Relaxed structures: Fm-3m HfO2(111) on R-3m Bi2Te2Se(0001)

4 cells of HfO2(111) on 3 of Bi2Te2Se(0001), with [1-10] along [10-10]; the film is strained by +4.7% and +4.7% in the plane and −4.9% along its normal. The learned potential PET-MAD placed the film on the substrate, for up to three pairs of terminations. DFT then relaxed up to 6 Å on each side of the interface, with the rest of the substrate held and the rest of the film rigid, and the same atoms of each slab alone.

The interface (18 Bi, 28 Hf, 56 O, 9 Se and 18 Te atoms), relaxed in r2SCAN+rVV10:
129
Lattice="0 7.4588 0 -6.4595 -3.7294 0 0 0 61.44" pbc="T T F"
Te -6.451 -3.725 6.547
Te -4.298 0.005 6.547
Te -2.145 3.734 6.547
Bi -4.3 -2.481 8.302
Bi -6.453 1.248 8.302
Bi -2.147 1.248 8.302
Se -6.455 -1.24 10.153
Se -2.148 -1.24 10.153
Se -4.302 2.49 10.153
Bi -4.306 0 11.99
Bi 0 0 11.99
Bi -2.153 3.729 11.99
Te -4.306 -2.486 13.748
Te -2.153 1.243 13.748
Te 0 4.973 13.748
Te -2.153 -1.243 16.853
Te -4.306 2.486 16.853
Te 0 2.486 16.853
Bi -4.306 0 18.611
Bi 0 0 18.611
Bi -2.153 3.729 18.611
Se -4.306 -2.486 20.458
Se -2.153 1.243 20.458
Se 0 4.973 20.458
Bi -2.153 -1.243 22.304
Bi -4.306 2.486 22.304
Bi 0 2.486 22.304
Te -4.306 0 24.063
Te 0 0 24.063
Te -2.153 3.729 24.063
Te -4.306 -2.486 27.168
Te -2.153 1.243 27.168
Te 0 4.972 27.168
Bi -2.153 -1.243 28.926
Bi -4.306 2.486 28.926
Bi 0 2.486 28.926
Se -4.332 -0.083 30.758
Se -6.39 3.73 30.764
Se -2.188 3.805 30.777
Bi -4.335 -2.48 32.623
Bi -6.452 1.241 32.62
Bi -2.15 1.302 32.592
Te -2.106 -1.163 34.276
Te -4.259 2.412 34.392
Te -0.095 2.505 34.392
O -4.579 -0.823 36.516
O -5.751 3.565 36.821
O -2.206 4.805 37.033
O -2.008 1.047 37.086
Hf -1.086 6.608 37.435
Hf -4.134 0.792 37.647
Hf -4.408 4.898 37.609
Hf -1.35 3.021 37.737
O -6.289 0.917 38.052
O -3.448 2.849 38.171
O -6.204 -1.868 38.488
O -3.133 -0.747 38.504
O -0.646 6.781 39.359
O -1.423 3.286 39.75
O -4.374 1.115 39.792
O -4.228 4.735 39.796
Hf -3.399 2.857 40.337
Hf -0.09 4.927 40.322
Hf -6.435 -2.664 40.391
Hf -3.418 -0.773 40.498
O -5.473 -0.76 41.023
O -2.104 1.045 40.965
O -5.452 3.009 41.107
O -2.007 5.275 41.092
O -3.256 -0.694 42.534
O -0.027 1.17 42.534
O -3.256 3.035 42.534
O -0.027 4.9 42.534
Hf -5.408 -0.693 43.18
Hf -2.178 1.172 43.18
Hf -5.408 3.037 43.18
Hf -2.178 4.901 43.18
O -4.333 1.17 43.826
O -1.103 3.035 43.826
O -4.333 4.9 43.826
O -1.103 6.764 43.826
O -5.41 -0.694 45.301
O -2.18 1.17 45.301
O -5.41 3.035 45.301
O -2.18 4.9 45.301
Hf -4.331 1.172 45.948
Hf -1.102 3.037 45.948
Hf -4.331 4.901 45.948
Hf -1.102 6.766 45.948
O -3.257 -0.694 46.594
O -0.027 1.17 46.594
O -3.257 3.035 46.594
O -0.027 4.9 46.594
O -4.333 1.17 48.069
O -1.103 3.035 48.069
O -4.333 4.9 48.069
O -1.103 6.764 48.069
Hf -3.255 -0.693 48.715
Hf -0.025 1.172 48.715
Hf -3.255 3.037 48.715
Hf -0.025 4.901 48.715
O -5.41 -0.694 49.361
O -2.18 1.17 49.361
O -5.41 3.035 49.361
O -2.18 4.9 49.361
O -3.256 -0.696 50.851
O -0.026 1.169 50.851
O -3.256 3.034 50.851
O -0.026 4.898 50.851
Hf -5.418 -0.693 51.5
Hf -2.188 1.172 51.5
Hf -5.418 3.037 51.5
Hf -2.188 4.901 51.5
O -4.332 1.169 52.169
O -1.103 3.034 52.169
O -4.332 4.899 52.169
O -1.103 6.763 52.169
O -5.41 -0.694 53.573
O -2.18 1.171 53.573
O -5.41 3.035 53.573
O -2.18 4.9 53.573
Hf -4.338 1.162 54.234
Hf -1.109 3.027 54.234
Hf -4.338 4.892 54.234
Hf -1.109 6.756 54.234
O -3.255 -0.692 54.934
O -0.025 1.172 54.934
O -3.255 3.037 54.934
O -0.025 4.902 54.934

The strained slab of Fm-3m HfO2(111) alone (28 Hf and 56 O atoms), relaxed in r2SCAN+rVV10:
84
Lattice="0 7.4588 0 -6.4595 -3.7294 0 0 0 32" pbc="T T F"
O -4.68 -0.796 6.811
O -5.705 3.489 7.072
O -2.141 4.856 7.228
O -2.019 1.041 7.286
Hf -1.067 6.638 7.706
Hf -4.438 -2.543 7.827
Hf -4.131 0.788 7.92
Hf -1.342 3.049 8.011
O -6.285 0.897 8.391
O -3.403 2.868 8.427
O -6.245 -1.925 8.724
O -3.137 -0.744 8.758
O -0.662 6.779 9.636
O -1.404 3.272 10.024
O -4.236 4.742 10.032
O -4.349 1.137 10.061
Hf -3.39 2.889 10.598
Hf -0.076 4.93 10.582
Hf -6.432 -2.66 10.657
Hf -3.398 -0.766 10.76
O -2.091 1.038 11.239
O -5.455 -0.757 11.279
O -5.448 3.021 11.373
O -2.017 5.253 11.354
O -3.248 -0.69 12.799
O -0.019 1.175 12.799
O -3.248 3.04 12.799
O -0.019 4.904 12.799
Hf -5.4 -0.688 13.445
Hf -2.17 1.177 13.445
Hf -5.4 3.041 13.445
Hf -2.17 4.906 13.445
O -4.325 1.175 14.092
O -1.095 3.04 14.092
O -4.325 4.904 14.092
O -1.095 6.769 14.092
O -5.402 -0.69 15.567
O -2.172 1.175 15.567
O -5.402 3.04 15.567
O -2.172 4.904 15.567
Hf -4.323 1.177 16.213
Hf -1.094 3.041 16.213
Hf -4.323 4.906 16.213
Hf -1.094 6.771 16.213
O -3.249 -0.69 16.859
O -0.019 1.175 16.859
O -3.249 3.04 16.859
O -0.019 4.904 16.859
O -4.325 1.175 18.334
O -1.095 3.04 18.334
O -4.325 4.904 18.334
O -1.095 6.769 18.334
Hf -3.247 -0.688 18.981
Hf -0.017 1.177 18.981
Hf -3.247 3.041 18.981
Hf -0.017 4.906 18.981
O -5.402 -0.69 19.627
O -2.172 1.175 19.627
O -5.402 3.04 19.627
O -2.172 4.904 19.627
O -3.248 -0.691 21.117
O -0.018 1.174 21.117
O -3.248 3.038 21.117
O -0.018 4.903 21.117
Hf -5.41 -0.688 21.766
Hf -2.18 1.177 21.766
Hf -5.41 3.041 21.766
Hf -2.18 4.906 21.766
O -4.324 1.174 22.435
O -1.095 3.038 22.435
O -4.324 4.903 22.435
O -1.095 6.768 22.435
O -5.402 -0.69 23.839
O -2.172 1.175 23.839
O -5.402 3.04 23.839
O -2.172 4.905 23.839
Hf -4.33 1.167 24.5
Hf -1.101 3.032 24.5
Hf -4.33 4.896 24.5
Hf -1.101 6.761 24.5
O -3.247 -0.688 25.2
O -0.017 1.177 25.2
O -3.247 3.042 25.2
O -0.017 4.906 25.2
